Relaxed structures from a DFT study of an adatom of Bi on free-standing monolayer InSe

They can include metastable forms and reference structures, such as a clean host or a free molecule. Learned potentials proposed many of the starting structures, and made any amorphous part.

A slab (BiIn72Se72, charge +2, net moment 1 μB), relaxed in r2SCAN+rVV10:
145
Lattice="24.0428 0 0 -12.0214 20.8217 0 0 0 21" pbc="T T F"
Se 0.002 2.418 6.918
Se 12.022 16.135 6.971
Se -7.975 16.162 7.033
Se 7.979 16.163 7.035
Se -9.964 19.627 6.961
Se 9.967 19.625 6.955
Se 4.021 2.323 7.072
Se 8.023 2.311 7.096
Se 12.023 2.308 7.104
Se 16.022 2.311 7.096
Se 20.025 2.324 7.072
Se -2.009 5.815 7.058
Se 2.011 5.814 7.058
Se 6.013 5.782 7.081
Se 10.02 5.775 7.091
Se 14.026 5.775 7.091
Se 18.032 5.782 7.081
Se 8.008 9.242 7.077
Se 12.023 9.237 7.075
Se 16.037 9.242 7.077
Se -4.004 9.259 7.077
Se 0.001 9.272 7.07
Se 4.007 9.259 7.077
Se -5.996 12.714 7.075
Se -1.999 12.73 7.083
Se 2.001 12.73 7.082
Se 5.999 12.714 7.075
Se 10.006 12.696 7.059
Se 14.04 12.696 7.06
Se -3.993 16.193 7.085
Se 0.001 16.199 7.097
Se 3.996 16.193 7.084
Se -5.989 19.663 7.102
Se -1.999 19.665 7.104
Se 2.002 19.665 7.104
Se 5.991 19.662 7.101
In -0.001 0.045 7.982
In 10.02 17.297 8.208
In 14.027 17.294 8.206
In 4.005 -0.002 8.278
In -1.998 3.503 8.291
In 2.002 3.502 8.291
In 0.001 6.967 8.337
In 10.017 10.381 8.349
In 14.029 10.381 8.35
In 8.005 13.85 8.337
In 12.023 13.831 8.303
In 16.041 13.85 8.337
In -5.995 17.33 8.346
In 5.997 17.329 8.346
In 8.021 20.819 8.273
In 8.041 0.011 8.381
In 12.023 0.001 8.385
In 16.004 0.011 8.38
In 6.036 3.485 8.361
In 10.027 3.474 8.378
In 14.018 3.474 8.378
In 18.009 3.485 8.361
In 8.021 6.937 8.362
In 12.023 6.931 8.366
In 16.024 6.937 8.363
In -4.016 6.956 8.353
In 4.019 6.956 8.353
In -2.003 10.418 8.357
In 2.005 10.418 8.357
In 6.011 10.403 8.358
In 18.034 10.402 8.358
In -3.999 13.874 8.361
In 0.001 13.882 8.367
In 4.002 13.874 8.36
In -1.996 17.349 8.377
In 1.999 17.349 8.377
In -0.003 0.211 10.738
In 14.018 17.144 10.985
In 10.03 17.15 10.988
In 4.184 0.131 11.08
In 19.863 0.13 11.076
In -2.02 3.52 11.083
In 2.023 3.52 11.084
In 6.055 3.511 11.15
In 17.99 3.511 11.149
In -4.014 6.958 11.139
In 0.001 6.967 11.122
In 4.017 6.958 11.139
In -6.008 10.403 11.145
In -2.002 10.419 11.144
In 2.005 10.419 11.144
In 6.011 10.404 11.145
In 10.016 10.376 11.136
In 14.03 10.376 11.137
In 8.005 13.841 11.126
In 12.023 13.775 11.097
In 16.042 13.841 11.126
In -4.002 13.878 11.147
In 4.005 13.879 11.147
In -6.003 17.34 11.129
In 6.006 17.34 11.128
In 8.054 0.014 11.169
In 12.023 0.002 11.173
In 15.993 0.015 11.169
In 10.03 3.476 11.166
In 14.016 3.476 11.166
In 8.024 6.943 11.15
In 12.023 6.932 11.153
In 16.021 6.943 11.15
In 0.002 13.882 11.153
In -2 17.348 11.163
In 2.003 17.348 11.163
Se -10.123 19.639 12.127
Se 10.126 19.64 12.138
Se 0.001 2.28 12.325
Se 8.014 2.32 12.448
Se 12.023 2.312 12.45
Se 16.031 2.32 12.448
Se 3.998 2.352 12.414
Se 20.048 2.351 12.411
Se -1.995 5.783 12.401
Se 1.997 5.783 12.4
Se 6.009 5.798 12.435
Se 10.018 5.786 12.439
Se 14.028 5.786 12.438
Se 18.037 5.798 12.435
Se 12.023 9.249 12.425
Se -4.002 9.257 12.426
Se 0.001 9.257 12.42
Se 4.005 9.257 12.425
Se 8.012 9.252 12.429
Se 16.033 9.252 12.429
Se -6.01 12.723 12.424
Se -2.005 12.727 12.429
Se 2.008 12.728 12.429
Se 6.014 12.724 12.424
Se 10.016 12.705 12.406
Se 14.03 12.706 12.406
Se 12.023 16.145 12.368
Se -8.041 16.194 12.389
Se -4.023 16.198 12.429
Se 0.002 16.193 12.44
Se 4.027 16.198 12.429
Se 8.045 16.196 12.388
Se -6.022 19.663 12.425
Se 6.027 19.664 12.423
Se -2.001 19.658 12.455
Se 2.006 19.658 12.455
Bi 12.029 19.621 14.082

A slab (BiIn72Se72, net moment 1 μB), relaxed in r2SCAN+rVV10:
145
Lattice="24.0428 0 0 -12.0214 20.8217 0 0 0 21" pbc="T T F"
Se 3.998 9.22 7.038
Se 8.014 9.216 7.025
Se 12.032 9.221 7.032
Se -0.011 9.263 7.031
Se 16.046 9.261 7.022
Se 1.994 12.724 7.016
Se 6.005 12.693 7.012
Se 10.025 12.693 7.011
Se 14.043 12.719 7.009
Se 3.997 16.189 7.033
Se 8.012 16.159 7.003
Se 12.044 16.181 7.025
Se 3.968 2.313 7.134
Se 8.011 2.311 7.099
Se 12.056 2.314 7.126
Se 2 5.745 7.085
Se 14.028 5.746 7.075
Se 6.005 5.755 7.07
Se 10.02 5.756 7.066
Se -4.004 9.254 7.075
Se -6.005 12.738 7.054
Se -2.003 12.738 7.056
Se -8.019 16.217 7.073
Se -4.005 16.218 7.066
Se 0.009 16.217 7.072
Se -10.046 19.684 7.12
Se -6.021 19.682 7.093
Se -1.991 19.682 7.092
Se 2.036 19.685 7.115
Se -0.074 2.33 7.244
Se 16.097 2.329 7.228
Se -2.015 5.748 7.217
Se 18.051 5.747 7.212
Se 6.05 19.675 7.204
Se 9.99 19.667 7.207
Se 20.038 2.28 7.293
In 4.005 6.92 8.341
In 8.014 6.919 8.33
In 12.024 6.92 8.333
In 0.036 6.973 8.342
In 15.996 6.97 8.331
In -6.014 10.424 8.331
In -1.997 10.425 8.335
In 2.005 10.414 8.296
In 6.011 10.382 8.295
In 10.019 10.381 8.292
In 14.03 10.408 8.289
In 8.015 13.845 8.283
In -4.004 13.899 8.332
In 0.011 13.889 8.321
In 4.008 13.863 8.289
In 12.029 13.856 8.283
In 16.022 13.886 8.318
In 6.022 17.285 8.325
In 10.016 17.271 8.314
In 1.982 3.473 8.439
In 6 3.459 8.375
In 10.024 3.46 8.37
In 14.044 3.473 8.426
In -4.005 6.987 8.43
In 14.009 17.348 8.357
In -6.011 17.361 8.352
In -1.999 17.361 8.352
In 2.023 17.351 8.356
In -8.025 20.815 8.393
In -4.006 20.819 8.37
In 0.014 20.817 8.387
In 4.018 20.811 8.449
In 12.016 20.808 8.457
In 18.07 3.47 8.564
In 21.996 3.475 8.577
In 8.02 20.786 8.582
In 4.014 6.922 11.127
In 8.014 6.918 11.115
In 12.014 6.922 11.119
In 0.101 7.076 11.108
In 15.932 7.068 11.097
In 2.028 10.446 11.079
In 6.015 10.374 11.078
In 10.015 10.372 11.075
In 14.009 10.434 11.072
In -6.025 10.459 11.119
In -1.985 10.461 11.123
In 4.004 13.84 11.073
In 8.013 13.811 11.069
In 12.039 13.82 11.066
In -4.004 13.912 11.115
In 0.017 13.899 11.106
In 16.017 13.894 11.104
In 10.052 17.145 11.081
In 5.995 17.197 11.096
In 2.025 17.342 11.144
In 14.007 17.338 11.147
In -6.009 17.362 11.137
In -1.999 17.363 11.136
In 1.954 3.47 11.228
In 5.996 3.459 11.161
In 10.025 3.46 11.156
In 14.061 3.471 11.215
In -4.004 7.065 11.205
In -8.021 20.813 11.177
In -4.005 20.819 11.154
In 0.011 20.815 11.172
In 4.026 20.789 11.226
In 12.008 20.784 11.233
In -2.026 3.639 11.38
In 18.027 3.621 11.365
In 8.039 20.739 11.381
Se 10.026 12.679 12.344
Se 8.012 2.311 12.428
Se 12.03 2.311 12.447
Se 2.009 5.816 12.443
Se 6.015 5.782 12.415
Se 10.014 5.782 12.411
Se 14.02 5.815 12.432
Se 17.921 6.044 12.431
Se -1.889 6.057 12.443
Se 8.016 9.236 12.371
Se 4.006 9.252 12.366
Se 12.025 9.25 12.36
Se 15.993 9.348 12.402
Se -4.006 9.383 12.438
Se 0.043 9.359 12.408
Se 2.012 12.729 12.38
Se 6.006 12.68 12.35
Se 14.029 12.714 12.377
Se -6.015 12.77 12.387
Se -1.993 12.772 12.389
Se 3.986 16.103 12.403
Se 8.016 16.088 12.387
Se 12.06 16.076 12.404
Se -8.012 16.194 12.398
Se -4.004 16.211 12.409
Se 0.004 16.198 12.399
Se 5.934 19.436 12.429
Se 10.127 19.376 12.415
Se -6.004 19.663 12.434
Se -2.004 19.665 12.431
Se -0.056 2.291 12.532
Se 3.991 2.309 12.453
Se 16.059 2.293 12.526
Se -10 19.636 12.464
Se 1.993 19.64 12.458
Se 20.012 3.527 13.131
Bi 20.264 1.033 13.997

A slab (BiIn72Se72, charge +1, net moment 2 μB), relaxed in r2SCAN+rVV10:
145
Lattice="24.0428 0 0 -12.0214 20.8217 0 0 0 21" pbc="T T F"
Se 4.012 2.317 6.723
Se 8.016 2.314 6.722
Se 12.019 2.314 6.722
Se 16.023 2.317 6.723
Se 0.008 2.351 6.669
Se 20.027 2.35 6.67
Se -2.004 5.796 6.716
Se 2.008 5.794 6.717
Se 6.012 5.786 6.722
Se 10.018 5.784 6.724
Se 14.023 5.786 6.722
Se 18.028 5.794 6.717
Se -4.007 9.259 6.719
Se 0 9.259 6.72
Se 4.006 9.255 6.722
Se 8.013 9.252 6.722
Se 12.022 9.252 6.722
Se 16.029 9.255 6.722
Se -6.007 12.723 6.719
Se -2.004 12.725 6.72
Se 2 12.723 6.72
Se 6.004 12.716 6.717
Se 10.018 12.719 6.723
Se 14.031 12.716 6.717
Se -8.004 16.189 6.716
Se -4.004 16.193 6.719
Se -0.004 16.193 6.72
Se 3.997 16.189 6.717
Se 7.986 16.17 6.67
Se 12.049 16.17 6.67
Se -9.982 19.654 6.669
Se -6 19.664 6.717
Se -2.004 19.664 6.722
Se 1.993 19.664 6.717
Se 5.975 19.654 6.67
Se 10.018 19.665 6.707
In 0.041 0.024 7.876
In 19.995 0.024 7.877
In 10.018 17.305 7.877
In 4.024 0 7.983
In 8.021 0.004 7.998
In 12.014 0.004 7.998
In 16.011 0 7.984
In -2.004 3.479 7.962
In 2.012 3.486 7.984
In 6.02 3.476 7.998
In 10.018 3.473 8
In 14.015 3.476 7.998
In 18.023 3.486 7.984
In 4.013 6.946 7.998
In 8.016 6.94 8
In 12.019 6.94 8
In 16.022 6.945 7.998
In -4.012 6.95 7.993
In 0.004 6.95 7.993
In -6.01 10.411 7.998
In -2.004 10.414 7.997
In 2.003 10.412 7.999
In 6.01 10.404 7.998
In 10.018 10.4 7.998
In 14.025 10.403 7.998
In -8.008 13.873 7.993
In -4.005 13.88 7.997
In -0.002 13.88 7.997
In 4.001 13.873 7.994
In 8.006 13.867 7.984
In 12.03 13.867 7.983
In -10.011 17.348 7.962
In 6.003 17.347 7.963
In -6.001 17.351 7.993
In -2.004 17.351 7.999
In 1.993 17.351 7.993
In 0.196 0.113 10.649
In 19.84 0.113 10.649
In 10.018 17.127 10.649
In -2.004 3.476 10.749
In -10.013 17.349 10.748
In 6.006 17.349 10.75
In 4.044 0.005 10.774
In 8.024 0.004 10.784
In 12.012 0.004 10.784
In 15.992 0.005 10.774
In 2.025 3.5 10.774
In 6.023 3.478 10.783
In 10.018 3.473 10.787
In 14.012 3.478 10.783
In 18.01 3.5 10.774
In -4.01 6.949 10.778
In 0.002 6.949 10.778
In 4.015 6.947 10.784
In 8.016 6.94 10.787
In 12.019 6.94 10.787
In 16.02 6.947 10.784
In -6.01 10.412 10.784
In -2.004 10.414 10.782
In 2.002 10.412 10.785
In 6.009 10.401 10.784
In 10.018 10.396 10.783
In 14.026 10.401 10.784
In 8 13.848 10.774
In 12.036 13.847 10.774
In -8.009 13.875 10.778
In -4.005 13.88 10.782
In -0.002 13.88 10.783
In 4.002 13.876 10.778
In -6.003 17.35 10.778
In -2.004 17.351 10.784
In 1.995 17.35 10.778
Se 10.018 19.666 11.647
Se 0.001 2.315 12.044
Se 20.034 2.315 12.044
Se -2.004 5.77 12.042
Se -8.026 16.202 12.042
Se 4.019 16.202 12.043
Se 8.014 16.193 12.045
Se 12.022 16.193 12.044
Se -10.016 19.665 12.044
Se 6.009 19.666 12.044
Se 4.007 2.314 12.05
Se 8.015 2.314 12.064
Se 12.02 2.314 12.065
Se 16.028 2.314 12.05
Se 2.004 5.792 12.062
Se 6.011 5.785 12.065
Se 10.018 5.784 12.065
Se 14.024 5.785 12.064
Se 18.031 5.792 12.062
Se -4.006 9.253 12.061
Se -0.002 9.253 12.061
Se 4.005 9.256 12.064
Se 8.013 9.254 12.065
Se 12.022 9.254 12.064
Se 16.03 9.256 12.064
Se -6.011 12.727 12.061
Se -2.004 12.725 12.061
Se 2.003 12.727 12.061
Se 6.005 12.721 12.062
Se 10.018 12.724 12.05
Se 14.031 12.72 12.061
Se -4.009 16.194 12.061
Se 0.001 16.194 12.061
Se -6.004 19.662 12.062
Se -2.004 19.663 12.064
Se 1.997 19.662 12.062
Bi 10.011 19.671 14.331

A slab (BiIn72Se72, charge +1), relaxed in r2SCAN+rVV10:
145
Lattice="24.0428 0 0 -12.0214 20.8217 0 0 0 21" pbc="T T F"
Se -0.002 2.375 6.874
Se -2.008 5.805 6.947
Se 2.004 5.804 6.947
Se 9.996 12.692 6.934
Se 14.043 12.692 6.934
Se 12.019 16.135 6.889
Se -7.995 16.17 6.946
Se 7.992 16.171 6.948
Se -9.992 19.623 6.927
Se 9.988 19.623 6.926
Se 4.008 2.302 6.977
Se 8.012 2.304 6.988
Se 12.02 2.304 6.988
Se 16.028 2.304 6.989
Se 20.031 2.302 6.979
Se 6.005 5.772 6.97
Se 10.015 5.768 6.972
Se 14.025 5.768 6.972
Se 18.035 5.771 6.971
Se 8.002 9.235 6.959
Se 12.02 9.232 6.954
Se 16.037 9.234 6.958
Se -4.006 9.256 6.962
Se -0.001 9.27 6.96
Se 4.002 9.257 6.962
Se -6.001 12.714 6.962
Se -2.003 12.733 6.971
Se 2.001 12.733 6.972
Se 5.998 12.715 6.963
Se -4.007 16.197 6.98
Se -0.001 16.202 6.984
Se 4.004 16.197 6.982
Se -6.015 19.665 7.007
Se -2.008 19.665 6.994
Se 2.006 19.665 6.995
Se 6.012 19.665 7.01
In -0.003 0.03 8.035
In -2.003 3.495 8.205
In 2 3.494 8.206
In -4.012 6.949 8.239
In 4.009 6.949 8.238
In 8.013 6.929 8.244
In 12.02 6.927 8.243
In 16.026 6.929 8.244
In -0.002 6.959 8.227
In -2.006 10.418 8.242
In 2.003 10.418 8.242
In 6.009 10.401 8.24
In 10.013 10.383 8.226
In 14.027 10.384 8.226
In 18.031 10.401 8.24
In 12.02 13.819 8.192
In -4.008 13.877 8.249
In 8.009 13.852 8.229
In 16.031 13.853 8.228
In 10.031 17.286 8.172
In 14.009 17.285 8.17
In -8.035 20.812 8.233
In 8.033 20.812 8.234
In 8.021 0.002 8.274
In 16.018 0.002 8.277
In 6.015 3.471 8.254
In 10.019 3.466 8.26
In 14.02 3.466 8.261
In 18.024 3.471 8.256
In -0.002 13.884 8.253
In 4.005 13.877 8.251
In -6.013 17.334 8.252
In -2.004 17.349 8.264
In 2.001 17.349 8.265
In 6.01 17.334 8.254
In -0.002 20.818 8.27
In -0.004 0.168 10.798
In 4.084 0.106 11.035
In 19.957 0.106 11.036
In -1.997 3.525 10.992
In 1.994 3.524 10.992
In 6.025 3.495 11.041
In 10.019 3.469 11.047
In 14.02 3.469 11.048
In 18.014 3.495 11.043
In 8.018 6.939 11.03
In 12.02 6.929 11.029
In 16.022 6.939 11.03
In -4.014 6.957 11.024
In -0.002 6.972 11.013
In 4.011 6.957 11.023
In -2.008 10.423 11.028
In 2.005 10.423 11.028
In 6.011 10.404 11.026
In 10.016 10.385 11.012
In 14.024 10.385 11.011
In 18.029 10.404 11.026
In 8.009 13.846 11.017
In 12.02 13.826 10.978
In 16.031 13.846 11.016
In -4.012 13.882 11.035
In -0.001 13.885 11.038
In 4.009 13.882 11.036
In 10.045 17.19 10.954
In 13.996 17.189 10.951
In -6.025 17.343 11.035
In -2.008 17.35 11.049
In 6.022 17.343 11.037
In 8.022 0.006 11.061
In 16.018 0.006 11.063
In 2.005 17.35 11.051
In -0.001 20.819 11.057
Se -10.114 19.617 12.131
Se 10.111 19.617 12.136
Se -0.002 2.327 12.267
Se 8.005 2.319 12.329
Se 12.019 2.312 12.328
Se 16.034 2.319 12.331
Se 3.982 2.369 12.323
Se 20.059 2.37 12.324
Se -1.999 5.805 12.296
Se 1.996 5.805 12.294
Se 6.006 5.797 12.313
Se 10.015 5.783 12.314
Se 14.024 5.783 12.315
Se 18.034 5.798 12.314
Se 8.013 9.249 12.303
Se 12.02 9.245 12.297
Se 16.026 9.249 12.304
Se -4.008 9.261 12.306
Se -0.002 9.27 12.303
Se 4.004 9.26 12.306
Se -6.014 12.717 12.307
Se -2.008 12.732 12.312
Se 2.005 12.732 12.313
Se 6.011 12.717 12.308
Se 10.022 12.702 12.282
Se 14.019 12.702 12.281
Se 12.021 16.129 12.312
Se -8.036 16.174 12.297
Se -4.025 16.198 12.316
Se -0.002 16.196 12.323
Se 4.022 16.199 12.318
Se 8.033 16.174 12.298
Se -6.038 19.665 12.324
Se -2.009 19.661 12.335
Se 2.006 19.661 12.336
Se 6.036 19.666 12.326
Bi 12.023 19.607 14.126

A slab (BiIn72Se72, charge +1, net moment 2 μB), relaxed in HSE06:
145
Lattice="24.2335 0 0 -12.1167 20.9868 0 0 0 21" pbc="T T F"
Se 0.007 2.362 6.646
Se 20.187 2.362 6.646
Se 8.056 16.303 6.647
Se 12.138 16.303 6.647
Se -10.069 19.813 6.646
Se 6.029 19.812 6.646
Se 4.043 2.335 6.684
Se 8.08 2.333 6.682
Se 12.115 2.333 6.682
Se 16.151 2.335 6.684
Se -2.02 5.839 6.68
Se 2.023 5.838 6.68
Se 6.06 5.831 6.682
Se 10.097 5.83 6.683
Se 14.134 5.831 6.682
Se 18.171 5.838 6.68
Se -4.039 9.331 6.682
Se 0 9.331 6.682
Se 4.038 9.328 6.683
Se 8.077 9.326 6.682
Se 12.117 9.326 6.682
Se 16.156 9.328 6.682
Se -6.056 12.824 6.682
Se -2.02 12.826 6.682
Se 2.017 12.824 6.682
Se 6.053 12.819 6.68
Se 10.097 12.82 6.684
Se 14.141 12.819 6.68
Se -8.07 16.319 6.68
Se -4.036 16.322 6.682
Se -0.003 16.322 6.682
Se 4.031 16.319 6.681
Se -6.05 19.82 6.68
Se -2.02 19.82 6.683
Se 2.011 19.82 6.68
Se 10.097 19.821 6.681
In 0.035 0.021 7.838
In 20.159 0.021 7.838
In 10.097 17.449 7.84
In 4.057 0.003 7.927
In 8.085 0.004 7.937
In 12.11 0.004 7.937
In 16.138 0.003 7.927
In -2.02 3.508 7.91
In 2.03 3.512 7.927
In 6.068 3.504 7.937
In 10.097 3.501 7.938
In 14.126 3.504 7.937
In 18.164 3.512 7.927
In -4.043 7.005 7.934
In 0.004 7.005 7.934
In 4.045 7 7.937
In 8.08 6.995 7.938
In 12.114 6.995 7.938
In 16.149 7 7.937
In -6.058 10.494 7.938
In -2.02 10.496 7.937
In 2.019 10.494 7.938
In 6.058 10.486 7.937
In 10.097 10.482 7.937
In 14.136 10.486 7.937
In -8.073 13.983 7.934
In -4.037 13.99 7.937
In -0.002 13.99 7.937
In 4.034 13.984 7.934
In 8.071 13.975 7.927
In 12.123 13.974 7.927
In -10.089 17.485 7.911
In -6.049 17.489 7.934
In -2.02 17.489 7.938
In 2.01 17.489 7.934
In 6.05 17.485 7.911
In 0.184 0.107 10.629
In 20.01 0.107 10.629
In 10.097 17.276 10.631
In 4.077 0.007 10.731
In 8.088 0.005 10.737
In 12.107 0.005 10.737
In 16.117 0.007 10.731
In -2.02 3.508 10.71
In 2.045 3.528 10.731
In 6.072 3.506 10.737
In 10.097 3.501 10.739
In 14.122 3.506 10.737
In 18.149 3.528 10.731
In -4.042 7.004 10.733
In 0.003 7.004 10.733
In 4.048 7.002 10.737
In 8.08 6.994 10.739
In 12.114 6.994 10.739
In 16.146 7.002 10.737
In -6.058 10.494 10.738
In -2.02 10.496 10.737
In 2.019 10.494 10.738
In 6.057 10.483 10.737
In 10.097 10.477 10.737
In 14.137 10.482 10.737
In -8.073 13.985 10.733
In -4.037 13.99 10.737
In -0.002 13.99 10.737
In 4.033 13.985 10.734
In 8.065 13.954 10.731
In 12.13 13.954 10.731
In -10.089 17.484 10.711
In -6.05 17.488 10.733
In -2.02 17.489 10.738
In 2.011 17.488 10.734
In 6.05 17.484 10.711
Se 10.097 19.821 11.666
Se 0.005 2.341 11.983
Se 4.042 2.334 11.986
Se 8.08 2.332 11.996
Se 12.115 2.332 11.996
Se 16.152 2.334 11.987
Se 20.189 2.341 11.983
Se -2.02 5.821 11.979
Se 2.022 5.839 11.995
Se 6.059 5.831 11.996
Se 10.097 5.83 11.996
Se 14.135 5.832 11.996
Se 18.172 5.839 11.995
Se -4.038 9.327 11.993
Se -0.002 9.327 11.993
Se 4.037 9.328 11.996
Se 8.077 9.326 11.996
Se 12.117 9.326 11.996
Se 16.157 9.328 11.996
Se -6.058 12.827 11.993
Se -2.02 12.826 11.994
Se 2.019 12.827 11.993
Se 6.052 12.819 11.995
Se 10.097 12.821 11.987
Se 14.142 12.819 11.995
Se -8.086 16.328 11.98
Se -4.04 16.322 11.993
Se 0.001 16.322 11.993
Se 4.047 16.328 11.98
Se 8.072 16.314 11.984
Se 12.122 16.314 11.984
Se -10.087 19.821 11.984
Se -6.05 19.819 11.995
Se -2.02 19.82 11.996
Se 2.011 19.819 11.995
Se 6.048 19.821 11.984
Bi 10.096 19.827 14.354

A slab (BiIn72Se72, net moment 1 μB), relaxed in HSE06:
145
Lattice="24.2335 0 0 -12.1167 20.9868 0 0 0 21" pbc="T T F"
Se 6.052 5.808 7.046
Se 10.099 5.808 7.043
Se -0.01 9.341 7.01
Se 4.031 9.302 7.014
Se 8.077 9.298 7.005
Se 12.124 9.302 7.01
Se 16.169 9.339 7.004
Se -6.054 12.844 7.032
Se -2.02 12.845 7.034
Se 2.01 12.832 6.999
Se 6.053 12.804 6.997
Se 10.102 12.803 6.996
Se 14.15 12.827 6.994
Se 4.032 16.327 7.025
Se 8.075 16.3 7.006
Se 12.132 16.32 7.018
Se -4.038 16.351 7.046
Se 4.001 2.336 7.108
Se 8.074 2.334 7.075
Se 12.147 2.336 7.102
Se 2.014 5.799 7.065
Se 14.139 5.8 7.057
Se -4.037 9.332 7.056
Se -8.085 16.35 7.055
Se 0.009 16.351 7.054
Se -10.129 19.844 7.106
Se -6.071 19.842 7.073
Se -2.008 19.843 7.072
Se 2.052 19.845 7.104
Se -0.069 2.349 7.217
Se 16.217 2.347 7.205
Se -2.031 5.803 7.181
Se 18.19 5.803 7.176
Se 6.108 19.842 7.22
Se 10.053 19.836 7.221
Se 20.195 2.297 7.297
In 14.137 10.496 8.249
In 12.121 13.973 8.248
In 8.077 0.004 8.326
In 12.129 0.002 8.346
In 6.048 3.493 8.329
In 10.102 3.493 8.325
In 0.031 7.032 8.3
In 4.036 6.984 8.295
In 8.076 6.98 8.285
In 12.117 6.983 8.29
In 16.125 7.029 8.292
In -6.063 10.512 8.288
In -2.013 10.513 8.29
In 2.021 10.501 8.253
In 6.058 10.472 8.253
In 10.097 10.471 8.251
In -8.084 14.001 8.278
In -4.038 14.013 8.289
In 0.009 14.004 8.28
In 4.039 13.98 8.253
In 8.078 13.962 8.252
In 6.066 17.43 8.307
In 10.095 17.419 8.297
In -6.06 17.504 8.311
In -2.016 17.504 8.31
In 2.037 17.493 8.322
In 14.12 17.491 8.323
In 4.027 0.001 8.35
In 1.999 3.505 8.391
In 14.151 3.504 8.381
In -4.038 7.04 8.381
In 4.047 20.983 8.42
In 12.109 20.981 8.423
In 18.201 3.512 8.512
In 22.18 3.517 8.524
In 8.082 20.966 8.598
In 10.094 10.463 11.049
In 14.12 10.518 11.047
In 12.134 13.935 11.046
In 8.078 0.003 11.124
In 12.121 -0.002 11.145
In 6.046 3.494 11.129
In 10.101 3.494 11.125
In 4.046 6.988 11.095
In 8.076 6.981 11.084
In 12.107 6.987 11.09
In 0.089 7.129 11.082
In 16.069 7.121 11.075
In -6.073 10.545 11.089
In -2.003 10.548 11.092
In 2.041 10.528 11.051
In 6.061 10.465 11.051
In 8.077 13.928 11.052
In -8.087 14.006 11.077
In -4.038 14.024 11.087
In 0.012 14.01 11.079
In 4.031 13.952 11.051
In 6.033 17.337 11.092
In 10.137 17.294 11.079
In -6.057 17.502 11.109
In -2.018 17.503 11.109
In 2.033 17.48 11.125
In 14.124 17.475 11.126
In -8.082 20.984 11.149
In 1.983 3.505 11.194
In 14.158 3.506 11.183
In -4.037 7.118 11.172
In 4.048 20.955 11.211
In 12.111 20.95 11.214
In -2.018 3.68 11.335
In 18.145 3.662 11.323
In 8.096 20.872 11.421
Se 4.038 9.332 12.318
Se 8.078 9.316 12.321
Se 12.118 9.33 12.314
Se 2.022 12.83 12.332
Se 6.051 12.785 12.307
Se 10.106 12.784 12.303
Se 14.142 12.816 12.329
Se -6.062 12.871 12.339
Se -2.013 12.874 12.341
Se 4.029 2.333 12.402
Se 8.075 2.335 12.377
Se 12.117 2.334 12.398
Se 6.062 5.835 12.361
Se 10.092 5.834 12.358
Se 2.026 5.869 12.386
Se 14.127 5.868 12.378
Se -1.912 6.101 12.402
Se 18.071 6.087 12.392
Se 0.039 9.433 12.356
Se 16.122 9.422 12.352
Se -4.039 9.454 12.382
Se 4.006 16.229 12.366
Se 8.079 16.22 12.353
Se 12.163 16.205 12.367
Se -8.071 16.322 12.353
Se -4.037 16.34 12.36
Se -0.003 16.326 12.355
Se 10.226 19.537 12.4
Se 5.955 19.587 12.415
Se -10.071 19.794 12.418
Se -6.051 19.822 12.384
Se -2.025 19.824 12.382
Se 1.997 19.798 12.416
Se -0.043 2.321 12.478
Se 16.171 2.324 12.475
Se 20.173 3.543 13.041
Bi 20.406 1.086 14.006
